Relaxed structures from a DFT study of the midpoint of the slip by 1/6[11-2] on (111) in a random fcc Au0.917Ni0.083 alloy

They can include metastable forms and reference structures, such as a clean host or a free molecule. Learned potentials proposed many of the starting structures, and made any amorphous part.

The alloy (Au66Ni6), relaxed in r2SCAN with the slip held at 50% of its length:
72
Lattice="8.6567 -4.998 0 0 9.9959 0 -0.7214 0.4165 14.236" pbc="T T T"
Au 4.977 3.617 1.208
Au 7.937 -1.24 1.321
Au 0.77 1.246 1.255
Ni 3.632 1.253 1.339
Au 6.465 1.254 1.294
Au 2.197 3.678 1.317
Au 7.943 3.755 1.303
Au 0.737 6.246 1.34
Au 3.601 6.223 1.312
Au 6.461 6.241 1.301
Au 2.234 -1.165 1.422
Au 4.982 -1.136 1.376
Au 2.231 1.945 3.6
Au 4.98 1.989 3.613
Au 5.037 -2.866 3.671
Au 7.969 -2.94 3.664
Ni 3.622 -0.429 3.682
Au 6.48 -0.435 3.701
Au 7.901 2.075 3.695
Au 0.772 4.579 3.732
Au 3.584 4.573 3.729
Au 6.442 4.557 3.653
Au 2.193 7.075 3.731
Au 0.751 9.53 3.703
Au 2.209 0.392 5.987
Au 5.023 0.387 5.977
Au 0.79 2.952 6.033
Au 7.957 5.393 6.018
Au 3.597 7.882 6.012
Au 6.531 -2.104 6.063
Au 7.987 0.403 6.066
Au 6.432 2.921 6.063
Au 3.598 2.982 6.084
Ni 2.168 5.414 6.053
Au 4.999 5.392 6.064
Au 0.745 7.829 6.077
Au 3.609 6.19 8.346
Au 2.172 -1.246 8.408
Au 5.053 -1.236 8.389
Au 0.733 1.243 8.381
Au 3.625 1.324 8.392
Au 6.444 1.311 8.388
Au 7.887 3.733 8.39
Au 2.186 3.783 8.406
Ni 5.032 3.757 8.403
Au 0.752 6.2 8.417
Au 6.461 6.197 8.383
Au 7.966 -1.231 8.455
Au 5.035 -2.899 10.75
Au 7.962 -2.855 10.748
Au 5.014 2.142 10.747
Ni 0.731 4.59 10.734
Au 3.569 4.555 10.734
Au 6.458 4.573 10.684
Au 0.73 -0.406 10.78
Au 3.589 -0.398 10.77
Au 6.536 -0.383 10.76
Au 7.979 2.044 10.762
Au 2.156 2.141 10.8
Au 2.141 7.02 10.769
Au 7.912 -4.565 13.081
Au 3.6 -2.054 13.146
Au 6.472 -2.065 13.127
Au 7.978 0.429 13.086
Au 5.005 0.491 13.109
Ni 3.591 2.901 13.117
Au 6.431 2.931 13.097
Au 0.764 2.98 13.063
Au 2.182 5.357 13.081
Au 5.002 5.363 13.095
Au 0.742 7.974 13.183
Au 2.209 0.573 13.263

The alloy (Au66Ni6), relaxed in r2SCAN with the slip held at 50% of its length:
72
Lattice="8.6567 -4.998 0 0 9.9959 0 0 -0.833 14.224" pbc="T T T"
Ni 4.329 0.86 1.149
Au 7.174 -4.179 1.238
Au 1.437 0.844 1.204
Au 7.228 0.827 1.205
Au 2.945 3.217 1.169
Au 5.703 3.198 1.181
Au 1.482 5.827 1.243
Au 4.314 5.837 1.247
Au 0 8.334 1.248
Au 2.953 -1.56 1.348
Au 0.011 3.335 1.251
Au 5.704 -1.568 1.362
Au 2.96 0.709 3.532
Au 5.695 0.733 3.54
Ni 4.329 -1.712 3.727
Au 7.212 -1.688 3.7
Au 0.031 0.815 3.663
Au 8.622 0.824 3.671
Au 1.501 3.337 3.69
Au 4.301 3.316 3.692
Au 7.167 3.325 3.653
Au 2.911 5.825 3.718
Au 5.753 5.897 3.673
Au 1.479 8.272 3.696
Au 5.746 -0.854 5.964
Au 2.926 -0.842 5.976
Au 1.517 1.708 6.013
Au 7.154 1.664 6.046
Ni 2.895 4.155 6.04
Au 4.313 6.636 6.014
Au 0.017 9.141 6.016
Au 7.252 -3.354 6.068
Au 4.322 1.725 6.055
Au 0.061 4.148 6.053
Au 5.713 4.136 6.053
Au 1.465 6.582 6.064
Au 4.335 4.94 8.34
Au 5.773 -2.487 8.388
Au 1.452 0 8.367
Au 4.346 0.077 8.38
Au 7.162 0.058 8.379
Au 2.912 2.534 8.388
Ni 5.757 2.5 8.391
Au 8.606 2.482 8.378
Au 1.479 4.949 8.397
Au 7.177 4.947 8.381
Au 2.89 7.503 8.402
Au 0.03 2.521 8.452
Au 0.014 0.895 10.741
Au 5.734 0.883 10.746
Ni 1.454 3.341 10.723
Au 4.301 3.303 10.723
Au 7.178 3.321 10.674
Au 0.048 5.784 10.731
Au 2.869 5.769 10.75
Au 4.324 -1.644 10.756
Au 7.245 -1.635 10.762
Au 2.871 0.91 10.777
Au 5.759 5.843 10.759
Au 1.445 8.348 10.756
Au 1.461 1.723 13.039
Au 7.164 -3.292 13.145
Ni 4.331 1.655 13.11
Au 7.189 1.683 13.058
Au 2.9 4.102 13.053
Au 5.717 4.1 13.096
Au 0.046 4.174 13.051
Au 8.63 4.197 13.072
Au 1.473 6.718 13.135
Au 4.316 6.694 13.132
Au 2.942 -0.712 13.157
Au 5.719 -0.73 13.154

The alloy (Au66Ni6), relaxed in r2SCAN with the slip held at 50% of its length:
72
Lattice="8.6567 -4.998 0 0 9.9959 0 0.7214 0.4165 14.2301" pbc="T T T"
Au 2.95 3.227 1.123
Au 8.661 -1.658 1.199
Au 1.442 0.83 1.195
Ni 4.334 0.837 1.201
Au 7.225 0.842 1.217
Au 5.701 3.218 1.169
Au 8.661 3.336 1.237
Au 1.485 5.846 1.229
Au 4.306 5.802 1.233
Au 7.171 5.816 1.193
Au 2.95 -1.575 1.316
Au 5.709 -1.548 1.266
Ni 4.342 -0.825 3.524
Au 2.937 1.57 3.462
Au 5.683 1.556 3.529
Au 1.46 4.142 3.537
Au 5.768 6.69 3.535
Au 8.663 -3.364 3.566
Au 7.167 -0.857 3.604
Au 8.646 1.65 3.622
Au 7.18 4.116 3.57
Au 1.514 9.127 3.641
Au 4.3 4.171 3.694
Au 2.96 6.675 3.703
Au 4.982 -2.124 5.906
Au 3.64 0.37 5.885
Au 7.956 -2.096 6.026
Au 0.734 0.428 6.013
Au 6.507 0.406 6.012
Au 2.258 2.952 5.963
Au 0.809 5.386 6.022
Au 6.41 5.389 6.004
Au 5.073 2.948 6.081
Au 7.901 2.944 6.073
Ni 3.602 5.396 6.061
Au 2.164 7.848 6.088
Au 2.187 1.251 8.345
Au 5.049 6.197 8.304
Au 7.891 -3.801 8.358
Au 6.49 -1.254 8.366
Au 3.63 -1.232 8.375
Au 5.065 1.316 8.388
Au 7.892 1.31 8.393
Au 0.745 3.761 8.424
Au 3.625 3.78 8.378
Ni 6.473 3.758 8.398
Au 2.191 6.194 8.404
Au 0.68 8.743 8.397
Au 6.476 -2.906 10.737
Au 0.735 2.139 10.718
Ni 2.166 4.586 10.714
Au 5.016 4.556 10.703
Au 7.899 4.578 10.672
Au 0.769 7.036 10.739
Au 3.592 7.024 10.733
Au 2.178 -0.397 10.752
Au 5.051 -0.397 10.756
Au 7.967 -0.389 10.751
Au 6.456 2.138 10.751
Au 3.594 2.155 10.773
Au 2.175 2.966 13.019
Au 3.611 5.349 13.033
Au 0.757 5.424 13.049
Au 5.033 -2.069 13.117
Au 7.883 -2.052 13.115
Au 0.708 0.446 13.064
Ni 5.056 2.913 13.095
Au 7.919 2.939 13.061
Au 6.433 5.343 13.076
Au 2.198 7.967 13.131
Au 3.675 0.545 13.166
Au 6.44 0.541 13.154

The alloy (Au66Ni6), relaxed in r2SCAN with the slip held at 50% of its length:
72
Lattice="8.6567 -4.998 0 0 9.9959 0 -0.7214 0.4165 14.2306" pbc="T T T"
Au 2.95 3.223 1.129
Au 5.703 3.217 1.146
Au 1.443 0.838 1.195
Ni 4.328 0.836 1.2
Au 7.223 0.83 1.19
Au 0.011 3.337 1.208
Au 1.484 5.827 1.191
Au 4.32 5.803 1.209
Au 7.169 5.828 1.204
Au -0.004 8.339 1.212
Au 2.948 -1.561 1.29
Au 5.705 -1.549 1.285
Ni 4.33 -0.828 3.543
Au 2.958 1.549 3.482
Au 5.699 1.558 3.489
Au 5.754 -3.294 3.564
Au 7.203 -0.856 3.593
Au 0.012 1.641 3.566
Au 4.311 4.144 3.64
Au 7.154 4.149 3.561
Au 1.502 4.154 3.566
Au -0.012 6.648 3.558
Au 2.913 6.662 3.587
Au 1.481 9.123 3.598
Au 4.33 -2.47 5.853
Au 2.929 -0.007 5.892
Au 5.759 -0.005 5.872
Au 1.502 2.501 5.878
Au 7.193 2.473 5.887
Au 0.09 4.959 5.949
Ni 2.882 4.988 5.868
Au 0.001 9.948 5.922
Au 7.245 -2.523 5.979
Au 1.492 7.391 5.967
Au 4.304 2.591 6.053
Au 5.653 4.999 6.055
Au 3.663 6.152 8.202
Au 5.052 -1.242 8.343
Au 0.721 1.256 8.34
Au 6.408 1.33 8.344
Au 7.852 3.741 8.344
Au 2.238 3.772 8.268
Au 7.979 -1.202 8.431
Au 3.592 1.28 8.398
Ni 5.036 3.752 8.421
Au 0.732 6.208 8.423
Au 6.491 6.239 8.4
Au 2.155 8.732 8.363
Au 7.957 -2.846 10.734
Au 0.731 -0.4 10.739
Au 6.516 -0.387 10.74
Au 7.977 2.04 10.727
Au 5.009 2.129 10.745
Ni 0.735 4.589 10.713
Au 3.571 4.56 10.657
Au 6.466 4.568 10.676
Au 2.16 7.019 10.715
Au 5.028 7.086 10.726
Au 3.601 -0.409 10.751
Au 2.148 2.171 10.753
Au 7.972 0.42 13.033
Au 6.474 2.932 13.049
Au 0.741 2.97 13.023
Au 2.178 5.346 13.013
Au 7.919 -4.547 13.064
Au 3.592 -2.066 13.112
Au 6.437 -2.048 13.12
Au 4.989 0.533 13.149
Ni 3.607 2.913 13.085
Au 4.993 5.344 13.061
Au 0.757 7.969 13.114
Au 2.227 0.552 13.155

The alloy (Au66Ni6), relaxed in r2SCAN with the slip held at 50% of its length:
72
Lattice="8.6567 -4.998 0 0 9.9959 0 0 -0.833 14.2311" pbc="T T T"
Au 2.941 3.224 1.116
Au 5.7 3.207 1.127
Au 7.174 -4.17 1.194
Au 1.432 0.837 1.177
Ni 4.316 0.831 1.199
Au 7.231 0.834 1.19
Au 0.015 3.342 1.209
Au 8.653 3.339 1.185
Au 1.491 5.833 1.192
Au 4.327 5.807 1.196
Au 2.95 -1.562 1.273
Au 5.707 -1.548 1.288
Au 5.696 1.547 3.48
Au 2.949 1.552 3.464
Au 7.164 4.134 3.531
Au 5.759 -3.284 3.56
Au 1.48 -0.873 3.566
Au 7.204 -0.858 3.594
Ni 4.328 -0.843 3.551
Au 0.021 1.654 3.563
Au 8.631 1.653 3.557
Au 4.303 4.147 3.589
Au 1.502 4.164 3.58
Au 2.925 6.663 3.582
Au 2.935 -0.012 5.849
Au 4.323 -2.531 5.891
Au 0.02 -0.016 5.885
Au 5.743 -0.037 5.867
Au 7.152 2.487 5.919
Au 1.508 2.555 5.91
Au 0.04 4.971 5.938
Ni 2.896 4.997 5.89
Au 5.724 4.974 5.934
Au 1.474 7.419 5.902
Au 7.255 -2.524 5.985
Au 4.31 2.568 5.956
Au 1.461 0.838 8.246
Ni 5.748 3.336 8.233
Au 8.643 3.318 8.22
Au 1.477 5.817 8.215
Au 4.318 5.756 8.229
Au 7.161 -4.274 8.293
Au 5.778 -1.659 8.305
Au 2.913 -1.635 8.27
Au 4.362 0.933 8.285
Au 7.164 0.909 8.291
Au 2.873 3.362 8.308
Au 0.021 3.325 8.424
Au 4.337 3.31 10.65
Au 7.184 3.349 10.564
Au 4.299 -1.671 10.745
Au 2.888 0.921 10.738
Au 0.034 0.951 10.672
Ni 1.468 3.351 10.729
Au 0.045 5.765 10.671
Au 2.856 5.751 10.693
Au 5.753 5.839 10.723
Au 1.437 8.35 10.699
Au 7.209 -1.642 10.785
Au 5.733 0.843 10.779
Au 1.45 1.72 13.004
Au 7.213 1.693 13.021
Au 2.91 4.089 13.009
Au 5.729 4.084 13.046
Au 0.044 4.185 13.039
Au 8.632 4.205 13.015
Au 7.161 -3.302 13.125
Au 2.933 -0.701 13.138
Ni 4.325 1.659 13.088
Au 1.477 6.719 13.087
Au 4.313 6.674 13.104
Au 5.7 -0.713 13.176

The alloy (Au66Ni6), relaxed in r2SCAN with the slip held at 50% of its length:
72
Lattice="8.6567 -4.998 0 0 9.9959 0 0.7214 0.4165 14.2295" pbc="T T T"
Au 2.939 3.209 1.11
Au 5.703 3.208 1.115
Au 8.685 -1.651 1.173
Au 1.438 0.838 1.163
Ni 4.319 0.828 1.187
Au 7.237 0.831 1.154
Au 8.647 3.335 1.176
Au 1.473 5.836 1.189
Au 4.328 5.815 1.214
Au 7.175 5.833 1.198
Au 2.943 -1.563 1.265
Au 5.707 -1.544 1.279
Au 8.685 -3.343 3.546
Ni 4.326 -0.845 3.538
Au 2.953 1.544 3.457
Au 5.701 1.547 3.458
Au 7.16 4.136 3.525
Au 7.215 -0.853 3.568
Au 8.629 1.657 3.551
Au 4.301 4.147 3.589
Au 1.504 4.162 3.567
Au 2.913 6.663 3.591
Au 5.754 6.715 3.558
Au 1.478 9.118 3.563
Au 2.93 -0.021 5.844
Au 5.742 -0.037 5.837
Au 7.251 -2.515 5.941
Au 8.711 -0.014 5.919
Au 7.151 2.493 5.914
Au 1.517 2.55 5.891
Au 4.325 2.556 5.939
Ni 2.899 4.998 5.9
Au 5.717 4.972 5.936
Au 8.67 4.98 5.872
Au 1.466 7.42 5.927
Au 4.315 7.464 5.887
Au 1.438 0.828 8.215
Au 8.59 3.32 8.228
Au 1.489 5.781 8.244
Au 4.345 5.768 8.235
Au 5.773 -1.651 8.275
Au 8.682 -1.64 8.333
Au 4.356 0.902 8.258
Au 7.152 0.886 8.254
Ni 5.749 3.329 8.269
Au 2.927 3.373 8.261
Au 7.18 5.792 8.256
Au 2.894 8.332 8.272
Au 7.159 4.169 10.542
Au 8.685 -3.249 10.647
Au 8.704 1.627 10.559
Au 2.844 1.688 10.58
Ni 1.472 4.179 10.554
Au 2.869 6.58 10.638
Au 5.766 6.703 10.648
Au 1.419 9.156 10.609
Au 4.317 -0.809 10.656
Au 7.273 -0.774 10.684
Au 5.752 1.73 10.683
Au 4.296 4.118 10.667
Au 2.173 2.985 12.915
Au 0.735 5.395 12.938
Au 0.719 0.433 13.042
Au 7.902 2.916 12.972
Au 6.452 5.339 13.04
Au 7.888 -2.065 13.11
Au 5.043 -2.048 13.099
Au 6.421 0.53 13.141
Au 3.667 0.579 13.109
Ni 5.047 2.918 13.086
Au 3.643 5.378 13.08
Au 2.198 7.953 13.068

The alloy (Au66Ni6), relaxed in r2SCAN with the slip held at 50% of its length:
72
Lattice="8.6569 -4.9981 0 0 9.9962 0 -0.7214 0.4165 14.2263" pbc="T T T"
Au 2.103 3.871 1.2
Au 3.511 6.244 1.174
Au 6.535 1.219 1.348
Au 0.707 1.291 1.31
Au 3.591 1.28 1.335
Au 5.052 3.735 1.343
Au 8.01 3.674 1.311
Au 6.484 6.226 1.31
Au 2.179 -1.229 1.363
Au 5.063 -1.226 1.354
Au 7.896 -1.192 1.397
Ni 0.719 6.254 1.379
Au 7.96 2.029 3.638
Au 0.683 4.607 3.647
Au 2.163 7.066 3.62
Au 5.052 -2.897 3.657
Au 7.883 -2.843 3.706
Au 0.742 -0.387 3.705
Ni 6.47 -0.41 3.731
Au 2.149 2.117 3.679
Au 3.61 4.564 3.655
Au 6.503 4.555 3.678
Au 3.723 -0.405 3.764
Au 5.117 1.972 3.751
Au 7.927 -4.577 6.03
Au 6.435 -1.963 6.017
Ni 5.062 0.41 6.022
Au 7.828 0.394 5.98
Au 3.63 2.859 6.048
Au 2.154 5.406 6.009
Au 5.046 5.425 6.035
Au 3.606 -2.046 6.063
Au 2.219 0.419 6.057
Au 6.471 2.879 6.058
Au 0.661 2.953 6.092
Au 0.723 7.901 6.055
Au 6.501 1.177 8.331
Au 6.506 -3.66 8.366
Au 5.068 -1.214 8.379
Ni 7.911 -1.245 8.379
Au 3.643 1.197 8.386
Au 0.691 1.28 8.381
Au 2.098 3.725 8.408
Au 7.934 3.745 8.414
Au 5.035 3.756 8.426
Au 0.659 6.167 8.379
Au 3.575 6.23 8.397
Au 2.187 -1.256 8.488
Au 7.945 -2.875 10.687
Au 5.014 -2.842 10.726
Ni 3.631 -0.431 10.733
Au 6.493 -0.423 10.705
Au 2.222 1.984 10.733
Au 5.038 2.018 10.741
Au 0.774 -0.444 10.79
Au 7.929 2.085 10.783
Au 0.702 4.588 10.755
Au 3.555 4.589 10.796
Au 6.476 4.609 10.758
Au 2.158 7.079 10.82
Au 3.628 -2.053 13.057
Au 6.552 -2.076 13.125
Au 2.219 0.384 13.088
Au 5.07 0.396 13.071
Au 0.779 2.927 13.063
Au 6.493 2.899 13.12
Au 3.583 2.975 13.132
Ni 2.17 5.413 13.051
Au 7.951 5.401 13.105
Au 4.965 5.45 13.117
Au -0.6 5.412 13.241
Au 0.77 7.801 13.269

The alloy (Au66Ni6), relaxed in r2SCAN with the slip held at 50% of its length:
72
Lattice="8.6569 -4.9981 0 0 9.9962 0 0 -0.833 14.232" pbc="T T T"
Au 4.214 5.843 1.1
Au 7.225 -4.188 1.193
Au 7.228 0.843 1.181
Au 1.46 0.853 1.237
Au 5.766 3.355 1.224
Au 2.785 3.475 1.184
Ni 1.456 5.825 1.177
Au 0.063 8.244 1.243
Au 2.909 -1.681 1.31
Au 5.798 -1.676 1.349
Au 4.337 0.871 1.253
Au 8.609 -1.612 1.378
Au 0.043 5.777 3.534
Au 2.865 5.85 3.54
Au 4.328 3.298 3.641
Au 7.211 3.324 3.649
Au 5.762 5.876 3.593
Au 8.596 -4.067 3.663
Au 5.866 0.709 3.711
Au 2.881 0.827 3.693
Au 1.425 3.325 3.71
Au 1.445 8.352 3.706
Au 4.439 -1.65 3.786
Ni 7.194 -1.656 3.751
Au 7.151 -3.211 5.998
Ni 5.785 -0.831 6.025
Au 8.545 -0.84 5.971
Au 4.359 1.604 6.039
Au 7.197 1.633 6.026
Au 2.893 4.161 6.007
Au 5.773 4.181 6.008
Au 8.645 4.177 6.015
Au 1.442 6.634 6.025
Au 4.324 6.687 6.049
Au 2.931 -0.839 6.073
Au 1.374 1.701 6.105
Au 7.219 -0.063 8.319
Au 5.789 -2.458 8.367
Ni 8.63 -2.493 8.379
Au 4.36 -0.052 8.387
Au 1.406 0.028 8.387
Au 2.822 2.472 8.408
Au 5.759 2.509 8.406
Au 1.382 4.913 8.369
Au 4.303 4.978 8.39
Au 7.227 5.094 8.351
Au 0.003 7.492 8.387
Au 2.908 7.482 8.481
Ni 4.349 -1.679 10.738
Au 7.211 -1.665 10.694
Au 2.936 0.732 10.737
Au 5.75 0.775 10.73
Au 0.004 0.879 10.69
Au 7.206 3.366 10.726
Au 5.736 5.913 10.714
Au 8.649 0.837 10.753
Au 1.429 3.328 10.75
Au 4.275 3.333 10.788
Au 2.891 5.814 10.809
Au 1.5 8.297 10.779
Au 7.256 -3.306 13.12
Au 2.932 -0.868 13.088
Au 5.776 -0.85 13.053
Au 1.476 1.678 13.083
Au 4.293 1.728 13.122
Au 7.217 1.668 13.075
Ni 2.871 4.16 13.099
Au 5.719 4.196 13.067
Au 4.355 6.695 13.056
Au 0.029 9.141 13.089
Au 0.131 4.145 13.18
Au 1.525 6.541 13.199

The alloy (Au66Ni6), relaxed in r2SCAN with the slip held at 50% of its length:
72
Lattice="8.6569 -4.9981 0 0 9.9962 0 0.7214 0.4165 14.2338" pbc="T T T"
Au 4.218 5.847 1.126
Au 5.798 -1.652 1.247
Au 1.443 0.866 1.2
Au 4.33 0.876 1.217
Au 5.776 3.316 1.249
Au 8.704 3.259 1.215
Au 2.814 3.464 1.154
Ni 1.455 5.827 1.193
Au 7.202 5.806 1.196
Au 2.889 8.34 1.224
Au 8.635 -1.606 1.284
Au 7.244 0.805 1.26
Au 8.676 1.585 3.542
Au 2.857 6.642 3.508
Au 8.607 -3.261 3.588
Au 4.398 -0.82 3.58
Ni 7.195 -0.815 3.632
Au 2.888 1.702 3.578
Au 4.35 4.149 3.572
Au 1.402 4.183 3.563
Au 7.233 4.156 3.577
Au 5.78 6.706 3.573
Au 1.456 9.186 3.582
Au 5.868 1.549 3.711
Au 5.081 -2.005 6.023
Au 7.876 -1.958 5.963
Au 0.701 0.405 5.988
Au 3.658 0.431 6.012
Ni 6.493 0.384 6.01
Au 7.877 2.83 5.989
Au 5.046 2.878 6.039
Au 0.661 5.39 6.031
Au 3.608 5.432 5.984
Au 6.492 5.421 6.009
Au 2.176 7.909 6.019
Au 2.095 2.941 6.056
Au 7.955 -3.659 8.339
Au 7.933 1.192 8.322
Au 6.524 -1.216 8.362
Au 5.075 1.189 8.37
Au 2.129 1.274 8.356
Ni 0.704 3.749 8.377
Au 3.53 3.727 8.393
Au 6.475 3.753 8.401
Au 2.113 6.181 8.385
Au 5.027 6.23 8.375
Au 0.71 8.741 8.371
Au 3.633 -1.261 8.459
Au 6.462 -2.843 10.705
Ni 5.075 -0.43 10.726
Au 7.936 -0.42 10.689
Au 3.656 1.988 10.713
Au 6.468 2.021 10.726
Au 0.734 2.122 10.673
Au 2.152 4.584 10.748
Au 7.92 4.609 10.73
Au 2.218 -0.447 10.756
Au 4.996 4.588 10.786
Au 0.706 7.091 10.757
Au 3.613 7.069 10.793
Au 5.071 -2.064 13.037
Au 3.66 0.388 13.047
Au 6.51 0.401 13.049
Au 7.983 -2.077 13.092
Au 0.746 0.393 13.076
Au 2.207 2.937 13.06
Au 7.93 2.906 13.097
Au 5.025 2.981 13.11
Ni 3.599 5.425 13.109
Au 6.433 5.44 13.083
Au 0.839 5.41 13.174
Au 2.235 7.79 13.181

The alloy (Au66Ni6), relaxed in r2SCAN with the slip held at 50% of its length:
72
Lattice="8.6569 -4.9981 0 0 9.9962 0 -0.7214 0.4165 14.229" pbc="T T T"
Au 2.808 3.464 1.15
Au 4.212 5.848 1.111
Au 2.895 -1.655 1.236
Au 5.795 -1.643 1.248
Au 7.263 0.803 1.243
Au 1.436 0.859 1.203
Au 4.329 0.862 1.197
Au 5.772 3.322 1.228
Ni 1.455 5.828 1.198
Au 7.2 5.813 1.181
Au 0.055 8.262 1.21
Au -0.028 3.383 1.282
Au 5.785 -3.312 3.544
Au 2.887 1.693 3.542
Au 7.235 4.157 3.546
Au 0.024 6.6 3.533
Au 2.863 6.64 3.498
Au 1.47 -0.806 3.591
Au 4.438 -0.826 3.619
Ni 7.198 -0.826 3.645
Au 5.842 1.557 3.613
Au -0.062 1.747 3.594
Au 4.338 4.147 3.554
Au 1.381 4.196 3.553
Au 0 0.036 5.923
Ni 5.773 -0.009 5.853
Au 4.384 2.415 5.943
Au 1.441 2.508 5.921
Au 7.212 2.515 5.904
Au 2.856 4.97 5.913
Au 5.761 5.01 5.933
Au 4.304 7.493 5.904
Au 7.13 -2.354 5.965
Au 2.966 -0.016 5.954
Au -0.154 4.995 5.96
Au 1.433 7.491 5.956
Au 5.113 -1.226 8.25
Au 6.526 1.151 8.21
Au 0.659 1.313 8.348
Au 3.582 6.226 8.349
Au 6.495 -3.7 8.353
Au 2.207 -1.244 8.441
Ni 7.915 -1.244 8.365
Au 3.609 1.201 8.414
Au 2.06 3.744 8.376
Au 5.023 3.729 8.377
Au 7.935 3.75 8.365
Au 0.683 6.204 8.377
Au 6.48 -0.418 10.631
Au 7.942 -2.877 10.68
Au 5.012 -2.826 10.675
Au 0.782 -0.451 10.749
Ni 3.631 -0.434 10.722
Au 2.21 1.997 10.725
Au 5.041 2.022 10.711
Au 7.918 2.081 10.736
Au 0.709 4.584 10.749
Au 6.478 4.6 10.726
Au 3.561 4.588 10.768
Au 2.174 7.069 10.784
Au 3.632 -2.061 13.028
Au 2.214 0.383 13.047
Au 5.071 0.402 13.026
Au 6.533 -2.067 13.074
Au 0.76 2.934 13.061
Au 6.492 2.904 13.086
Au 3.582 2.985 13.101
Ni 2.154 5.422 13.096
Au 4.99 5.444 13.066
Au 7.96 5.39 13.068
Au -0.603 5.409 13.164
Au 0.796 7.786 13.176

The alloy (Au66Ni6), relaxed in r2SCAN with the slip held at 50% of its length:
72
Lattice="8.6569 -4.9981 0 0 9.9962 0 0 -0.833 14.2275" pbc="T T T"
Au 2.812 3.461 1.116
Au 4.205 5.853 1.104
Au 7.189 -4.19 1.189
Au 2.895 -1.646 1.229
Au 5.789 -1.643 1.244
Au 7.266 0.797 1.234
Au 1.441 0.87 1.189
Au 4.336 0.866 1.198
Au 5.777 3.315 1.219
Ni 1.457 5.829 1.183
Au 0.055 8.26 1.209
Au 8.629 -1.621 1.258
Au 5.773 -3.313 3.537
Au 2.875 1.7 3.53
Au 1.394 4.194 3.512
Au 4.337 4.152 3.524
Au 0.03 6.609 3.517
Au 2.869 6.659 3.497
Au 8.599 -3.261 3.575
Au 1.462 -0.803 3.578
Au 4.441 -0.82 3.627
Ni 7.194 -0.837 3.603
Au 5.853 1.55 3.62
Au 7.226 4.137 3.56
Au 8.647 -5 5.913
Au 4.324 -2.448 5.938
Au 7.148 -2.38 5.904
Au 2.929 0.002 5.918
Ni 5.79 -0.015 5.877
Au 8.552 -0.028 5.859
Au 1.386 2.528 5.941
Au 4.358 2.455 5.882
Au 7.198 2.452 5.949
Au 2.873 4.998 5.871
Au 5.771 5.014 5.91
Au 1.443 7.485 5.947
Ni 8.639 -1.673 8.225
Au 7.211 0.715 8.227
Au 4.376 0.821 8.188
Au 2.847 3.314 8.248
Au 7.249 -4.06 8.256
Au 5.743 -1.66 8.307
Au 1.414 0.893 8.267
Au 5.772 3.356 8.303
Au 1.374 5.722 8.272
Au 4.288 5.826 8.267
Au 0 8.319 8.322
Au 2.896 -1.67 8.41
Au 7.252 -1.656 10.621
Au 2.941 0.717 10.646
Au 1.425 3.348 10.646
Ni 4.359 -1.672 10.737
Au 0.019 0.813 10.711
Au 5.737 0.768 10.678
Au 8.637 0.843 10.719
Au 7.172 3.343 10.741
Au 4.259 3.354 10.742
Au 2.901 5.851 10.74
Au 5.757 5.938 10.668
Au 1.477 8.284 10.783
Au 5.799 -0.852 13.015
Au 2.94 -0.845 13.042
Au 1.497 1.702 13.014
Au 4.343 6.689 13.015
Au 7.251 -3.32 13.075
Au 7.213 1.642 13.082
Au 4.309 1.726 13.067
Au 0.13 4.151 13.133
Ni 2.874 4.175 13.075
Au 5.692 4.193 13.06
Au 0.012 9.135 13.097
Au 1.52 6.533 13.165

The alloy (Au66Ni6), relaxed in r2SCAN with the slip held at 50% of its length:
72
Lattice="8.6569 -4.9981 0 0 9.9962 0 0.7214 0.4165 14.229" pbc="T T T"
Au 2.811 3.455 1.124
Au 4.21 5.859 1.082
Au 5.789 -1.656 1.225
Au 8.628 -1.625 1.237
Au 7.268 0.799 1.24
Au 1.444 0.865 1.155
Au 4.319 0.856 1.199
Au 5.772 3.316 1.218
Au 8.71 3.281 1.207
Ni 1.46 5.831 1.191
Au 7.189 5.806 1.155
Au 2.907 8.359 1.207
Au 8.685 1.617 3.507
Au 2.872 1.7 3.537
Au 4.334 4.145 3.529
Au 7.225 4.144 3.545
Au 1.386 4.195 3.505
Au 2.873 6.655 3.479
Au 5.775 6.674 3.516
Au 8.606 -3.262 3.55
Au 4.447 -0.827 3.619
Ni 7.194 -0.83 3.59
Au 5.841 1.552 3.622
Au 1.474 9.199 3.563
Au 8.545 -0.021 5.845
Au 7.159 -2.384 5.863
Au 2.947 0.001 5.917
Ni 5.783 -0.011 5.878
Au 4.354 2.443 5.913
Au 1.384 2.536 5.943
Au 7.193 2.467 5.93
Au 2.869 4.993 5.864
Au 5.764 5.006 5.903
Au 8.654 5.005 5.886
Au 1.443 7.491 5.913
Au 4.325 7.528 5.922
Ni 8.633 -1.662 8.221
Au 5.791 -1.634 8.219
Au 4.368 0.78 8.245
Au 7.22 0.767 8.202
Au 1.415 0.862 8.239
Au 1.381 5.767 8.236
Au 7.233 5.914 8.213
Au 2.829 3.317 8.258
Au 5.753 3.341 8.31
Au 8.661 3.333 8.286
Au 4.281 5.801 8.268
Au 2.903 8.312 8.36
Au 8.658 -3.302 10.556
Ni 4.356 -0.834 10.554
Au 7.157 -0.847 10.569
Au 2.921 1.609 10.572
Au 5.735 1.603 10.64
Au 1.372 4.159 10.562
Au 7.233 4.174 10.629
Au 5.744 6.702 10.554
Au 8.651 1.659 10.652
Au 4.282 4.194 10.739
Au 1.551 9.144 10.694
Au 2.933 6.668 10.752
Au 5.038 -2.069 12.928
Au 3.641 0.36 12.941
Au 7.968 -2.068 13.035
Au 0.711 0.419 13.04
Au 2.226 2.947 12.988
Au 6.386 5.425 13.02
Au 6.554 0.415 13.071
Au 5.044 2.937 13.09
Au 7.955 2.92 13.076
Au 0.883 5.411 13.127
Ni 3.598 5.421 13.113
Au 2.233 7.811 13.182
